Relaxed structures from a DFT study of N on O's site in amorphous InGaZnO4 of low density (5.53 g/cm³)

They can include metastable forms and reference structures, such as a clean host or a free molecule. Learned potentials proposed many of the starting structures, and made any amorphous part.

A periodic cell (Ga24In24NO95Zn24, charge +1), relaxed in r2SCAN:
168
Lattice="13.157 0 0 0 13.157 0 0 0 13.157" pbc="T T T"
O 0.309 9.512 0.002
O 10.523 9.758 0.049
O 7.918 12.233 0.209
Zn 3.549 12.88 0.296
O 8.686 4.948 0.407
In 4.825 8.372 0.411
Zn 0.333 13.094 0.367
In 7.812 3.117 0.603
O 2.612 4.72 0.638
O 6.399 1.656 0.688
Ga 9.482 13.115 0.693
O 3.197 1.541 0.823
In 2.216 10.196 0.771
O 10.805 6.854 0.923
Zn 9.468 8.35 0.906
Zn 4.828 2.696 0.988
Ga 12.053 10.13 1.046
In 6.215 11.38 1.091
O 11.803 3.895 1.155
In 6.909 6.173 1.203
O 4.079 11.457 1.506
O 12.413 11.87 1.461
Ga 0.046 2.677 1.57
O 0.768 6.388 1.625
O 3.179 8.526 1.592
O 5.905 4.364 1.739
In 10.069 5.169 2.026
O 5.878 7.749 2.233
O 10.116 0.328 2.326
O 0.494 1.029 2.281
Ga 1.981 5.248 2.347
Zn 12.353 7.155 2.334
O 11.954 9.07 2.585
Zn 2.404 1.647 2.684
O 1.324 3.503 2.734
O 9.095 8.924 2.742
O 1.492 10.778 2.663
O 8.819 3.561 2.759
O 8.275 6.291 2.778
O 6.693 10.78 2.979
Zn 9.717 1.982 3.076
O 4.232 2.731 3.153
O 3.533 5.771 3.222
Ga 4.864 4.493 3.279
In 0.185 12.347 3.317
In 4.007 7.98 3.415
Zn 3.655 11.869 3.37
O 11.495 5.679 3.46
In 7.381 8.34 3.699
Ga 10.555 9.338 3.776
O 5.029 13.141 4.045
Zn 9.982 12.68 4.131
O 2.175 13.087 4.093
O 2.011 7.981 4.2
Ga 1.804 9.813 4.201
Ga 6.642 12.141 4.202
O 8.053 0.129 4.397
In 7.983 5.038 4.381
O 3.62 10.174 4.38
Ga 4.663 1.689 4.656
O 10.082 10.868 4.675
O 5.858 4.956 4.783
O 12.002 12.966 4.834
O 10.163 1.699 4.928
Zn 1.511 3.327 4.9
Ga 12.311 4.874 4.882
O 5.576 8.272 4.873
O 1.038 5.244 4.981
O 12.723 3.033 5.173
O 0.47 10.515 5.21
O 11.071 8.425 5.299
O 8.119 6.972 5.367
O 2.949 2.144 5.47
Ga 1.869 6.805 5.613
In 8.207 1.745 5.711
Zn 4.991 9.993 5.736
O 6.492 11.157 5.733
Ga 11.839 1.492 5.767
O 6.013 2.143 5.768
Zn 5.459 6.632 5.83
Ga 2.216 0.471 5.877
O 8.238 3.822 5.996
Zn 12.739 9.021 6.116
O 11.494 5.629 6.326
O 3.544 6.545 6.332
Zn 12.855 11.91 6.343
In 9.924 7.037 6.41
Zn 10.111 10.398 6.505
O 0.574 0.454 6.719
O 0.664 7.605 6.739
In 6.328 3.871 6.895
Zn 7.166 12.169 7.138
O 8.151 0.773 7.549
O 11.935 10.557 7.472
O 3.058 13.069 7.458
O 11.206 1.398 7.556
O 5.941 5.849 7.613
O 4.448 10.23 7.611
O 9.704 8.795 7.685
In 12.997 5.964 7.81
O 8.786 11.273 7.763
O 6.928 8.541 8.052
O 9.001 6.023 8.167
In 3.66 6.038 8.344
Ga 4.261 11.946 8.284
Zn 9.736 13.112 8.279
O 5.877 12.802 8.436
O 1.664 5.517 8.51
Ga 7.343 6.742 8.481
O 0.7 2.588 8.638
Ga 8.35 9.693 8.608
Ga 12.007 2.627 8.703
O 6.63 2.956 8.696
In 1.523 0.716 8.816
O 11.704 4.441 8.826
O 11.632 7.12 8.848
Zn 11.281 8.954 8.837
Ga 5.257 9.091 8.788
Ga 6.9 1.13 9.041
Zn 12.264 11.51 9.214
Ga 10.482 5.74 9.26
O 3.922 4.268 9.356
O 4.042 7.834 9.419
Zn 1.926 3.878 9.499
O 0.727 12.232 9.701
O 10.619 12.354 9.793
O 3.658 11.709 10.044
O 6.073 9.905 10.184
O 8.184 0.594 10.345
O 7.128 6.892 10.299
O 11.543 2.154 10.439
In 5.497 3.476 10.44
O 8.872 9.648 10.396
O 2.626 1.414 10.547
O 1.445 9.215 10.517
O 11.865 9.837 10.467
O 5.7 1.39 10.604
Zn 4.153 0.308 10.766
Zn 1.87 11.212 10.838
Ga 2.922 8.192 10.886
O 10.074 5.852 11.047
In 10.101 0.917 11.101
O 1.204 4.023 11.313
In 7.305 8.731 11.436
Zn 4.909 10.781 11.433
In 10.243 10.855 11.434
Ga 13.074 8.827 11.479
In 8.101 5.634 11.629
Zn 12.581 3.133 11.663
O 7.124 3.854 11.687
O 2.722 6.58 11.768
O 12.716 7.041 11.753
In 6.979 0.585 12.129
O 3.596 9.427 12.128
O 4.289 3.601 12.219
In 2.355 2.563 12.288
O 5.188 12.486 12.371
Ga 11.256 6.104 12.451
O 10.655 12.601 12.505
Ga 3.913 5.374 12.629
In 0.957 5.713 12.711
O 1.872 12.004 12.751
O 9.073 1.594 12.925
O 5.358 6.464 12.865
O 8.057 7.482 12.944
O 6.23 9.752 12.94
O 0.375 1.903 13.012
N 12.183 4.503 12.98

A periodic cell (Ga24In24NO95Zn24, charge +1), relaxed in HSE06:
168
Lattice="13.157 0 0 0 13.157 0 0 0 13.157" pbc="T T T"
O 0.304 9.572 0.011
O 10.537 9.791 0.093
In 7.941 3.103 0.181
O 7.91 12.283 0.202
Zn 3.544 12.912 0.323
Zn 0.382 13.101 0.336
O 8.655 4.957 0.425
In 4.847 8.391 0.443
O 6.503 1.743 0.515
O 2.645 4.759 0.609
O 3.332 1.638 0.713
Ga 9.502 13.128 0.666
Zn 4.955 2.816 0.819
In 2.226 10.2 0.801
O 10.782 6.842 0.923
Zn 9.479 8.382 0.942
O 11.823 3.896 1.147
Ga 12.073 10.2 1.08
In 6.192 11.416 1.079
In 6.884 6.146 1.21
O 4.036 11.483 1.52
O 12.444 11.957 1.473
Ga 0.072 2.69 1.583
O 0.784 6.452 1.556
O 3.202 8.534 1.597
O 5.802 4.411 1.712
In 10.073 5.196 2.059
O 5.874 7.729 2.246
O 10.067 0.351 2.317
O 0.73 1.101 2.345
Ga 2.001 5.341 2.292
Zn 12.366 7.191 2.312
Zn 2.533 1.979 2.5
O 11.905 9.098 2.581
O 1.308 3.623 2.698
O 1.399 10.693 2.651
O 8.225 6.271 2.79
O 9.059 8.915 2.791
O 6.647 10.902 2.947
O 8.974 3.671 2.968
Zn 9.667 1.985 3.101
O 4.206 2.781 3.22
O 3.513 5.806 3.24
Ga 4.843 4.529 3.282
In 0.265 12.402 3.31
O 11.547 5.719 3.443
In 4.011 8.012 3.431
Zn 3.658 11.839 3.41
In 7.415 8.155 3.726
Ga 10.529 9.369 3.792
O 4.957 0.041 4.013
Zn 9.934 12.7 4.131
O 2.008 7.959 4.211
Ga 1.794 9.808 4.213
Ga 6.573 12.222 4.178
O 3.638 10.081 4.342
O 7.978 0.2 4.35
In 8.008 4.979 4.413
O 2.113 12.663 4.361
Ga 4.583 1.698 4.7
O 10.1 10.905 4.691
O 5.873 4.958 4.763
O 12.074 12.979 4.82
Zn 1.442 3.282 4.904
Ga 12.296 4.879 4.877
O 5.615 8.233 4.885
O 10.104 1.561 4.954
O 12.645 3.012 5.122
O 1.011 5.196 5.081
O 11.006 8.452 5.333
O 0.466 10.391 5.274
O 2.823 2.018 5.403
O 8.167 6.888 5.386
Ga 1.866 6.777 5.609
In 8.146 1.723 5.732
Zn 5.01 9.968 5.723
O 6.39 11.261 5.714
Ga 11.791 1.468 5.754
O 5.928 2.155 5.81
Zn 5.423 6.594 5.838
Ga 2.179 0.351 5.958
O 8.197 3.768 6.04
Zn 12.727 8.933 6.117
O 11.475 5.616 6.324
Zn 12.87 11.843 6.297
O 3.528 6.512 6.353
In 9.931 7.02 6.453
Zn 10.133 10.351 6.512
O 0.564 0.347 6.844
O 0.659 7.542 6.752
In 6.303 3.869 6.912
Zn 7.154 12.132 7.156
O 8.137 0.736 7.549
O 11.929 10.526 7.507
O 3.083 13.093 7.543
O 11.194 1.395 7.55
O 5.951 5.84 7.626
O 4.456 10.216 7.611
O 9.706 8.76 7.728
O 8.779 11.237 7.737
In 12.989 5.919 7.805
O 6.932 8.549 8.062
O 8.994 6.013 8.203
Zn 9.752 13.086 8.231
Ga 4.269 11.922 8.299
In 3.616 6.044 8.359
Ga 7.341 6.748 8.484
O 5.892 12.754 8.493
O 0.695 2.565 8.627
O 1.638 5.522 8.559
Ga 8.368 9.68 8.622
Ga 12.008 2.606 8.7
O 6.629 2.92 8.676
In 1.493 0.689 8.85
O 11.687 4.414 8.811
O 11.636 7.083 8.838
Zn 11.331 8.926 8.825
Ga 5.258 9.08 8.791
Ga 6.905 1.108 9.032
Zn 12.272 11.491 9.215
O 3.933 4.245 9.28
Ga 10.485 5.716 9.271
O 4.026 7.833 9.411
Zn 1.926 3.849 9.469
O 0.671 12.272 9.817
O 10.601 12.323 9.77
O 3.643 11.703 10.056
O 6.035 9.896 10.2
O 7.137 6.961 10.297
O 8.186 0.619 10.359
O 11.564 2.129 10.438
In 5.508 3.481 10.372
O 8.836 9.688 10.422
O 2.621 1.426 10.543
O 1.442 9.223 10.543
O 11.859 9.806 10.482
O 5.69 1.398 10.593
Zn 4.142 0.314 10.722
Ga 2.922 8.204 10.886
Zn 1.858 11.215 10.86
In 10.144 0.854 11.055
O 10.102 5.837 11.066
O 1.206 4.015 11.303
Zn 4.864 10.772 11.439
In 10.261 10.815 11.441
O 7.2 3.96 11.511
In 7.283 8.776 11.454
Ga 13.079 8.838 11.515
In 8.13 5.765 11.634
Zn 12.584 3.109 11.682
O 2.714 6.58 11.729
O 12.724 7.053 11.784
In 6.941 0.484 12.057
O 4.323 3.685 12.133
O 3.597 9.405 12.148
In 2.389 2.599 12.242
O 5.172 12.475 12.381
Ga 11.281 6.093 12.47
O 10.649 12.555 12.485
Ga 3.928 5.433 12.595
In 0.966 5.703 12.678
O 5.373 6.509 12.85
O 1.901 12.013 12.77
O 9.277 1.617 12.875
O 0.414 1.906 13.045
N 12.199 4.491 12.999
O 8.051 7.519 12.957
O 6.223 9.778 12.96

A periodic cell (Ga24In24NO95Zn24, net moment 1 μB), relaxed in r2SCAN:
168
Lattice="13.157 0 0 0 13.157 0 0 0 13.157" pbc="T T T"
O 10.525 9.782 0.072
O 7.948 12.232 0.097
Zn 3.578 12.928 0.316
O 8.729 4.878 0.398
In 4.874 8.403 0.432
Zn 0.399 13.105 0.392
O 2.596 4.77 0.587
O 3.333 1.642 0.695
O 6.434 1.658 0.681
Zn 4.946 2.839 0.707
Ga 9.489 13.104 0.69
In 7.927 3.038 0.813
In 2.252 10.212 0.776
O 10.798 6.853 0.914
Zn 9.475 8.354 0.946
In 6.228 11.455 1.029
Ga 12.056 10.218 1.066
In 6.943 6.151 1.171
O 4.051 11.48 1.51
O 12.423 11.967 1.504
O 0.755 6.451 1.576
O 3.2 8.51 1.567
O 5.905 4.361 1.703
Ga 13.134 2.558 1.772
O 11.456 3.157 1.985
In 10.21 5.024 1.954
O 5.896 7.707 2.235
Ga 1.969 5.309 2.289
Zn 12.336 7.207 2.314
O 9.936 0.317 2.362
O 0.85 0.99 2.38
Zn 2.573 1.964 2.487
O 11.92 9.113 2.569
O 1.423 10.671 2.638
O 1.321 3.576 2.718
O 8.31 6.27 2.739
O 8.802 3.501 2.809
O 9.066 8.949 2.768
O 6.666 10.868 2.903
Zn 10.217 2.112 3.032
O 4.234 2.761 3.201
Ga 4.869 4.505 3.247
O 3.529 5.776 3.186
O 11.536 5.711 3.419
In 4.013 7.98 3.408
Zn 3.667 11.82 3.402
In 0.277 12.334 3.357
In 7.428 8.166 3.717
Ga 10.54 9.36 3.788
O 4.991 13.152 4.021
Zn 9.936 12.7 4.135
O 1.992 7.941 4.173
Ga 1.794 9.792 4.212
Ga 6.584 12.127 4.195
In 8.025 4.97 4.311
O 3.642 10.052 4.331
O 2.14 12.564 4.433
O 8.019 0.004 4.604
Ga 4.619 1.67 4.678
O 5.885 4.955 4.735
O 10.131 10.892 4.699
Ga 12.307 4.836 4.832
O 12.062 12.963 4.838
O 10.189 1.624 4.912
Zn 1.488 3.269 4.87
O 5.603 8.226 4.875
O 1.029 5.19 5.027
O 12.71 2.989 5.152
O 0.431 10.392 5.242
O 11.037 8.384 5.281
O 2.858 1.998 5.387
O 8.143 6.882 5.362
In 8.226 1.76 5.642
Ga 1.858 6.773 5.583
Zn 4.966 9.928 5.748
O 6.402 11.142 5.726
Ga 11.846 1.456 5.808
O 5.989 2.153 5.751
Zn 5.442 6.591 5.818
Ga 2.188 0.348 5.971
O 8.255 3.809 5.978
Zn 12.698 8.931 6.109
O 11.472 5.558 6.286
O 3.527 6.51 6.319
Zn 12.861 11.843 6.316
In 9.93 7.009 6.429
Zn 10.09 10.422 6.523
O 0.66 7.551 6.729
O 0.542 0.386 6.828
In 6.347 3.878 6.858
Zn 7.187 12.223 7.029
O 8.151 0.816 7.516
O 11.909 10.546 7.498
O 11.19 1.431 7.591
O 5.919 5.836 7.609
O 4.412 10.237 7.624
O 3.071 13.119 7.571
O 9.654 8.806 7.668
In 12.975 5.909 7.766
O 8.749 11.291 7.759
O 6.901 8.534 8.047
O 8.955 5.996 8.15
In 3.618 6.045 8.339
Ga 4.291 11.961 8.308
Zn 9.694 13.141 8.295
O 5.914 12.797 8.407
Ga 7.312 6.737 8.483
O 0.687 2.62 8.62
O 1.619 5.567 8.586
Ga 8.314 9.71 8.6
Ga 11.998 2.645 8.744
O 6.626 2.97 8.662
O 11.561 7.128 8.681
Zn 11.253 8.97 8.82
Ga 5.241 9.096 8.784
In 1.485 0.738 8.866
O 11.668 4.455 8.854
Ga 6.904 1.145 9
Ga 10.446 5.768 9.232
Zn 12.251 11.536 9.204
O 3.888 4.254 9.306
O 4.023 7.842 9.408
Zn 1.895 3.894 9.508
O 0.67 12.288 9.799
O 10.592 12.366 9.79
O 3.687 11.739 10.074
O 6.074 9.893 10.181
O 8.207 0.657 10.305
O 7.106 6.865 10.303
In 5.497 3.51 10.382
O 8.858 9.648 10.388
O 11.832 9.874 10.442
O 11.581 2.155 10.491
O 1.471 9.312 10.509
O 2.595 1.429 10.588
O 5.697 1.412 10.578
Zn 4.146 0.352 10.783
Ga 2.922 8.251 10.875
Zn 1.892 11.287 10.861
O 10.02 6.029 10.995
In 10.124 0.91 11.104
O 1.14 4.022 11.313
In 7.309 8.7 11.429
Zn 4.94 10.805 11.435
In 10.21 10.863 11.443
Ga 13.09 8.962 11.466
In 8.102 5.579 11.626
O 7.087 3.84 11.675
O 2.689 6.622 11.717
O 12.721 7.193 11.695
Zn 12.517 3.115 11.815
In 7.021 0.654 12.09
O 4.257 3.691 12.128
O 3.625 9.446 12.132
In 2.307 2.619 12.291
Ga 11.236 6.282 12.364
O 5.221 12.516 12.382
O 10.684 12.597 12.51
Ga 3.889 5.453 12.584
In 0.921 5.784 12.655
N 12.168 4.703 12.788
O 5.358 6.495 12.85
O 1.915 12.052 12.767
O 9.092 1.589 12.911
O 8.077 7.459 12.942
O 6.266 9.77 12.929
O 0.345 1.926 13.145
O 0.308 9.639 13.144

A periodic cell (Ga24In24NO95Zn24, net moment 1 μB), relaxed in HSE06:
168
Lattice="13.157 0 0 0 13.157 0 0 0 13.157" pbc="T T T"
O 0.311 9.654 0
O 10.527 9.788 0.081
O 7.918 12.255 0.1
Zn 3.577 12.937 0.314
O 8.719 4.877 0.396
In 4.868 8.408 0.438
Zn 0.41 13.107 0.397
O 6.444 1.692 0.648
O 2.6 4.79 0.583
O 3.342 1.662 0.675
Zn 4.956 2.868 0.668
Ga 9.466 13.104 0.68
In 7.945 3.037 0.793
In 2.248 10.228 0.799
O 10.781 6.831 0.911
Zn 9.476 8.355 0.956
In 6.211 11.46 1.019
Ga 12.058 10.224 1.076
In 6.926 6.148 1.156
O 4.038 11.497 1.512
O 12.437 11.968 1.512
O 0.748 6.443 1.571
O 3.214 8.544 1.581
O 5.883 4.377 1.693
Ga 13.138 2.563 1.765
O 11.461 3.158 1.979
In 10.199 5.013 1.953
O 5.892 7.7 2.233
O 9.936 0.308 2.343
Ga 1.971 5.315 2.282
Zn 12.321 7.193 2.302
O 0.86 0.999 2.369
Zn 2.583 1.996 2.458
O 11.89 9.104 2.564
O 1.317 3.585 2.708
O 8.279 6.24 2.729
O 1.412 10.674 2.655
O 8.802 3.499 2.788
O 9.044 8.928 2.789
O 6.649 10.943 2.889
Zn 10.212 2.101 3.014
O 4.214 2.788 3.231
Ga 4.86 4.52 3.237
O 3.523 5.789 3.183
O 11.515 5.7 3.419
In 4.019 7.992 3.409
Zn 3.678 11.833 3.412
In 0.292 12.357 3.354
In 7.43 8.092 3.714
Ga 10.521 9.369 3.787
O 4.969 0.036 4.033
Zn 9.895 12.697 4.114
O 2.024 7.954 4.201
Ga 1.816 9.806 4.224
Ga 6.558 12.176 4.192
In 8.011 4.94 4.296
O 3.659 10.059 4.329
O 2.136 12.559 4.445
O 7.998 0.046 4.573
Ga 4.603 1.703 4.701
O 5.891 4.959 4.714
O 10.143 10.905 4.697
Ga 12.302 4.849 4.836
O 12.099 12.979 4.842
O 10.173 1.608 4.898
Zn 1.473 3.273 4.88
O 5.612 8.206 4.87
O 1.02 5.197 5.021
O 12.69 3.004 5.164
O 8.166 6.846 5.341
O 11.014 8.414 5.296
O 0.463 10.374 5.272
O 2.842 1.998 5.406
Ga 1.863 6.766 5.587
In 8.221 1.752 5.656
Zn 4.992 9.924 5.74
O 6.375 11.195 5.719
Ga 11.821 1.462 5.788
O 5.979 2.178 5.766
Zn 5.424 6.567 5.816
Ga 2.199 0.34 5.983
O 8.251 3.793 5.96
Zn 12.709 8.915 6.091
O 11.48 5.599 6.283
O 3.523 6.49 6.337
Zn 12.885 11.835 6.311
In 9.922 7.009 6.417
Zn 10.116 10.396 6.521
O 0.66 7.536 6.729
O 0.575 0.351 6.862
In 6.371 3.878 6.872
Zn 7.186 12.202 7.058
O 8.151 0.802 7.518
O 11.917 10.546 7.513
O 11.195 1.422 7.575
O 5.949 5.828 7.603
O 4.439 10.224 7.626
O 3.096 13.115 7.576
O 9.68 8.781 7.687
O 8.759 11.264 7.748
In 12.97 5.913 7.772
O 8.974 6.008 8.15
O 6.919 8.534 8.068
In 3.599 6.041 8.346
Ga 4.302 11.945 8.306
Zn 9.705 13.127 8.282
O 5.921 12.786 8.435
O 1.615 5.527 8.544
Ga 7.326 6.735 8.487
Ga 8.347 9.693 8.608
O 0.677 2.582 8.651
Ga 11.992 2.63 8.743
O 6.628 2.96 8.662
O 11.656 4.438 8.812
O 11.606 7.112 8.754
Zn 11.305 8.959 8.809
Ga 5.247 9.08 8.792
In 1.498 0.715 8.865
Ga 6.91 1.142 9.006
Ga 10.459 5.757 9.232
Zn 12.25 11.536 9.224
O 3.901 4.263 9.299
O 4.009 7.835 9.399
Zn 1.895 3.876 9.496
O 0.67 12.292 9.812
O 10.584 12.364 9.795
O 3.689 11.731 10.067
O 6.047 9.859 10.207
O 8.201 0.667 10.317
O 7.134 6.876 10.304
In 5.501 3.513 10.371
O 8.835 9.67 10.407
O 11.538 2.169 10.487
O 1.468 9.307 10.522
O 11.833 9.868 10.458
O 2.604 1.417 10.582
O 5.702 1.424 10.58
Zn 4.162 0.347 10.755
Ga 2.921 8.251 10.877
Zn 1.894 11.286 10.863
O 10.031 5.995 10.997
In 10.113 0.9 11.103
O 1.158 4.016 11.313
In 7.301 8.702 11.439
Zn 4.924 10.799 11.442
In 10.216 10.849 11.446
Ga 13.094 8.965 11.486
In 8.113 5.592 11.626
O 7.073 3.883 11.651
O 2.676 6.621 11.706
O 12.725 7.202 11.734
Zn 12.534 3.095 11.802
In 7.01 0.653 12.085
O 4.248 3.71 12.106
O 3.619 9.434 12.141
In 2.317 2.612 12.268
Ga 11.239 6.281 12.364
O 5.214 12.518 12.377
O 10.648 12.584 12.501
Ga 3.881 5.464 12.57
In 0.925 5.776 12.654
N 12.181 4.705 12.765
O 1.919 12.049 12.775
O 9.097 1.591 12.907
O 5.338 6.512 12.854
O 8.066 7.458 12.941
O 6.26 9.765 12.945
O 0.358 1.931 13.143

A periodic cell (Ga24In24NO95Zn24, charge -1), relaxed in r2SCAN:
168
Lattice="13.157 0 0 0 13.157 0 0 0 13.157" pbc="T T T"
O 7.944 12.266 0.028
O 10.462 9.848 0.106
Zn 3.56 12.954 0.286
Zn 0.388 13.085 0.336
O 8.753 4.921 0.396
In 4.833 8.452 0.39
O 3.385 1.682 0.629
Zn 4.98 2.907 0.584
O 2.563 4.777 0.589
O 6.453 1.709 0.661
Ga 9.468 13.122 0.694
In 2.216 10.233 0.764
In 7.945 3.094 0.859
O 10.799 6.966 0.866
Zn 9.441 8.354 0.982
In 6.221 11.51 0.986
In 6.893 6.2 1.132
Ga 12.012 10.237 1.077
O 3.152 8.534 1.524
O 4.036 11.519 1.492
O 12.421 11.989 1.502
In 10.655 4.75 1.566
O 0.752 6.46 1.634
O 5.918 4.368 1.662
Ga 0.104 2.442 1.768
O 11.588 2.876 2.139
O 5.84 7.815 2.181
O 1.038 0.902 2.319
Ga 1.97 5.301 2.319
Zn 12.266 7.202 2.283
O 9.764 0.268 2.411
Zn 2.707 1.962 2.451
O 11.912 9.135 2.585
O 1.413 10.665 2.644
O 1.396 3.52 2.707
O 8.942 3.535 2.746
O 8.112 6.381 2.74
O 9.043 8.997 2.797
O 6.687 10.96 2.854
Zn 10.19 2.039 3.093
O 4.295 2.771 3.239
Ga 4.926 4.512 3.237
O 3.568 5.773 3.163
O 11.504 5.607 3.314
In 0.314 12.341 3.34
In 4.015 7.996 3.356
Zn 3.683 11.844 3.39
In 7.411 8.153 3.723
Ga 10.531 9.356 3.806
O 4.997 0.013 4.049
In 8.189 5.002 4.218
O 2.027 7.957 4.162
Ga 1.822 9.805 4.22
Ga 6.579 12.136 4.204
Zn 9.923 12.677 4.184
O 3.672 10.064 4.293
O 2.157 12.518 4.47
Ga 4.65 1.691 4.719
Ga 12.305 4.798 4.744
O 5.963 4.954 4.711
O 10.167 10.887 4.74
Zn 1.512 3.254 4.83
O 12.11 12.953 4.818
O 8.012 13.11 4.772
O 1.044 5.19 4.881
O 5.595 8.213 4.867
O 10.216 1.548 4.967
O 12.748 2.975 5.175
O 11.059 8.372 5.285
O 0.488 10.365 5.301
O 2.877 1.995 5.397
O 8.212 6.875 5.36
Ga 1.859 6.747 5.525
In 8.262 1.781 5.673
Zn 4.962 9.916 5.739
O 6.4 11.119 5.719
Ga 11.907 1.43 5.837
O 6.033 2.167 5.772
Zn 5.43 6.562 5.772
O 8.328 3.833 5.905
Ga 2.196 0.35 5.972
Zn 12.715 8.909 6.105
O 11.494 5.528 6.21
O 3.517 6.455 6.278
Zn 12.876 11.828 6.308
In 9.965 7.01 6.454
Zn 10.092 10.435 6.559
O 0.672 7.507 6.689
O 0.536 0.404 6.815
In 6.43 3.942 6.798
Zn 7.223 12.273 6.962
O 8.184 0.868 7.548
O 11.91 10.556 7.513
O 11.216 1.425 7.619
O 5.914 5.862 7.59
O 4.391 10.254 7.609
O 3.065 13.132 7.576
In 12.957 5.876 7.712
O 9.62 8.831 7.683
O 8.745 11.331 7.767
O 6.879 8.556 8.031
O 8.927 5.977 8.137
Zn 9.705 0.009 8.325
In 3.594 6.05 8.305
Ga 4.316 11.986 8.287
O 5.932 12.839 8.354
Ga 7.303 6.763 8.469
O 11.496 7.128 8.534
O 0.687 2.642 8.622
O 6.628 3.022 8.62
O 1.59 5.579 8.568
Ga 8.276 9.752 8.599
Ga 12.002 2.654 8.773
O 11.646 4.465 8.832
Zn 11.215 8.966 8.84
Ga 5.214 9.103 8.768
In 1.48 0.758 8.865
Ga 6.912 1.195 8.978
Ga 10.424 5.772 9.212
Zn 12.239 11.537 9.218
O 3.855 4.279 9.295
O 3.989 7.849 9.386
Zn 1.861 3.936 9.538
O 0.668 12.297 9.783
O 10.594 12.388 9.822
O 6.064 9.92 10.143
O 3.7 11.774 10.05
O 8.222 0.732 10.304
In 5.494 3.569 10.337
O 7.103 6.889 10.291
O 8.835 9.694 10.384
O 11.796 9.872 10.45
O 5.699 1.462 10.541
O 11.592 2.202 10.526
O 1.442 9.332 10.483
O 2.59 1.442 10.576
Zn 4.155 0.39 10.764
Zn 1.906 11.289 10.824
Ga 2.878 8.249 10.858
O 10.011 6.108 10.955
In 10.139 0.95 11.132
O 1.096 4.055 11.334
In 7.291 8.728 11.411
Zn 4.937 10.836 11.41
Ga 13.077 8.971 11.464
In 10.184 10.896 11.465
O 7.068 3.887 11.642
In 8.117 5.61 11.633
O 12.733 7.196 11.639
O 2.604 6.647 11.723
Zn 12.412 3.257 11.879
In 7.028 0.723 12.069
O 4.224 3.747 12.074
O 3.598 9.476 12.081
In 2.274 2.641 12.268
Ga 11.241 6.313 12.333
O 5.216 12.565 12.352
O 10.694 12.632 12.534
Ga 3.817 5.494 12.564
In 0.82 5.75 12.719
O 1.913 12.05 12.732
O 5.296 6.529 12.829
O 9.117 1.634 12.941
O 8.037 7.498 12.927
O 6.228 9.825 12.884
N 12.008 4.732 12.997
O 0.353 1.91 13.112
O 0.264 9.669 13.139
